Relaxed structures: Fm-3m Co2MnSi(110) on Fm-3m Ba2MgWO6(110)

2 cells of Co2MnSi(110) on 1 of Ba2MgWO6(110), with [001] along [1-10]; the film is strained by +2.5% and +2.5% in the plane and −2.7% along its normal. The learned potential PET-MAD placed the film on the substrate, for up to three pairs of terminations. DFT then relaxed up to 6 Å on each side of the interface, with the rest of the substrate held and the rest of the film rigid, and the same atoms of each slab alone.

The interface (14 Ba, 24 Co, 7 Mg, 12 Mn, 42 O, 12 Si and 7 W atoms), relaxed in r2SCAN+rVV10:
118
Lattice="5.7104 0 0 0 8.0757 0 0 0 44.8" pbc="T T F"
O 1.409 4.038 6.867
O 4.299 4.038 6.867
W 5.709 4.04 7.97
O 5.707 2.029 8.117
O 5.709 6.047 8.114
Ba 2.855 2.199 8.152
Ba 2.856 5.879 8.154
Mg 5.709 0.002 8.443
O 1.367 4.038 9.524
O 4.342 4.039 9.522
O 1.541 8.074 9.593
O 4.168 8.073 9.592
W 2.856 0.001 11.024
O 2.855 1.92 11.004
Ba 0.001 2.101 10.964
Mg 2.855 4.038 10.98
Ba 0 5.977 10.966
O 2.853 6.156 11.007
O 1.49 0 12.361
O 4.22 0 12.361
O 1.365 4.038 12.487
O 4.346 4.038 12.487
Mg 0 0 13.852
Ba 2.855 2.019 13.852
O 0 2.108 13.852
W 0 4.038 13.852
O 0 5.968 13.852
Ba 2.855 6.057 13.852
O 1.365 4.038 15.216
O 4.346 4.038 15.216
O 1.49 0 15.342
O 4.22 0 15.342
W 2.855 0 16.707
O 2.855 1.93 16.707
Ba 0 2.019 16.707
Mg 2.855 4.038 16.707
Ba 0 6.057 16.707
O 2.855 6.146 16.707
O 1.49 0 18.072
O 4.22 0 18.072
O 1.365 4.038 18.197
O 4.346 4.038 18.197
Mg 0 0 19.562
Ba 2.855 2.019 19.562
O 0 2.108 19.562
W 0 4.038 19.562
O 0 5.968 19.562
Ba 2.855 6.057 19.562
O 1.365 4.038 20.927
O 4.346 4.038 20.927
O 1.49 -0.001 21.091
O 4.232 -0.001 21.095
W 2.859 -0.001 22.45
O 2.861 1.919 22.426
Ba 0.01 2.015 22.412
Mg 2.863 4.037 22.41
Ba 0.01 6.059 22.412
O 2.861 6.156 22.426
O 4.39 4.037 23.794
O 1.447 4.037 23.916
O 1.518 8.074 23.855
O 4.193 8.074 23.859
O 0.03 2.098 25.189
W 5.689 4.036 25.189
O 0.03 5.974 25.189
Mg 5.702 8.074 25.238
Ba 2.841 2.067 25.31
Ba 2.842 6.004 25.31
O 4.264 4.035 26.404
O 1.289 4.035 26.674
Co 5.619 1.917 28.252
Mn 4.126 4.032 28.301
Co 5.619 6.146 28.254
Mn 4.136 8.07 28.332
Co 2.662 1.925 28.379
Si 1.3 4.031 28.422
Co 2.662 6.138 28.379
Si 1.288 8.07 28.4
Co 2.71 4.03 30.248
Co 5.567 4.032 30.23
Mn 1.263 2.004 30.278
Si 4.154 2.002 30.252
Mn 1.265 6.058 30.278
Si 4.154 6.061 30.252
Co 2.71 8.069 30.319
Co 5.567 8.068 30.301
Co 2.725 2.013 32.21
Co 5.547 2.014 32.215
Si 1.285 4.029 32.218
Mn 4.139 4.03 32.209
Co 2.725 6.044 32.21
Co 5.547 6.043 32.215
Si 1.284 8.067 32.229
Mn 4.139 8.067 32.23
Mn 1.284 2.016 34.158
Si 4.139 2.016 34.158
Co 2.712 4.035 34.158
Co 5.567 4.035 34.158
Mn 1.284 6.053 34.158
Si 4.139 6.053 34.158
Co 2.712 8.072 34.158
Co 5.567 8.072 34.158
Co 2.712 2.016 36.075
Co 5.567 2.016 36.075
Si 1.284 4.035 36.075
Mn 4.139 4.035 36.075
Co 2.712 6.053 36.075
Co 5.567 6.053 36.075
Si 1.284 8.072 36.075
Mn 4.139 8.072 36.075
Mn 1.284 2.016 37.992
Si 4.139 2.016 37.992
Co 2.712 4.035 37.992
Co 5.567 4.035 37.992
Mn 1.284 6.053 37.992
Si 4.139 6.053 37.992
Co 2.712 8.072 37.992
Co 5.567 8.072 37.992

The strained slab of Fm-3m Co2MnSi(110) alone (24 Co, 12 Mn and 12 Si atoms), relaxed in r2SCAN+rVV10:
48
Lattice="5.7104 0 0 0 8.0757 0 0 0 23.04" pbc="T T F"
Mn 4.217 0.01 6.595
Mn 4.217 4.048 6.595
Co 0.016 2.028 6.659
Co 2.708 2.028 6.66
Co 0.016 6.066 6.659
Co 2.708 6.066 6.66
Si 1.362 0.01 6.757
Si 1.362 4.047 6.757
Si 4.217 2.029 8.544
Si 4.217 6.066 8.544
Co 2.797 0.01 8.609
Co 5.637 0.01 8.609
Mn 1.362 2.029 8.617
Co 2.797 4.047 8.609
Co 5.637 4.047 8.609
Mn 1.362 6.066 8.617
Si 1.362 0.01 10.536
Mn 4.217 0.01 10.544
Co 2.812 2.029 10.537
Co 5.622 2.029 10.537
Si 1.362 4.047 10.536
Mn 4.217 4.047 10.544
Co 2.812 6.066 10.537
Co 5.622 6.066 10.537
Co 2.79 0.01 12.479
Co 5.645 0.01 12.479
Mn 1.362 2.029 12.479
Si 4.217 2.029 12.479
Co 2.79 4.047 12.479
Co 5.645 4.047 12.479
Mn 1.362 6.066 12.479
Si 4.217 6.066 12.479
Si 1.362 0.01 14.395
Mn 4.217 0.01 14.395
Co 2.79 2.029 14.395
Co 5.645 2.029 14.395
Si 1.362 4.047 14.395
Mn 4.217 4.047 14.395
Co 2.79 6.066 14.395
Co 5.645 6.066 14.395
Co 2.79 0.01 16.312
Co 5.645 0.01 16.312
Mn 1.362 2.029 16.312
Si 4.217 2.029 16.312
Co 2.79 4.047 16.312
Co 5.645 4.047 16.312
Mn 1.362 6.066 16.312
Si 4.217 6.066 16.312
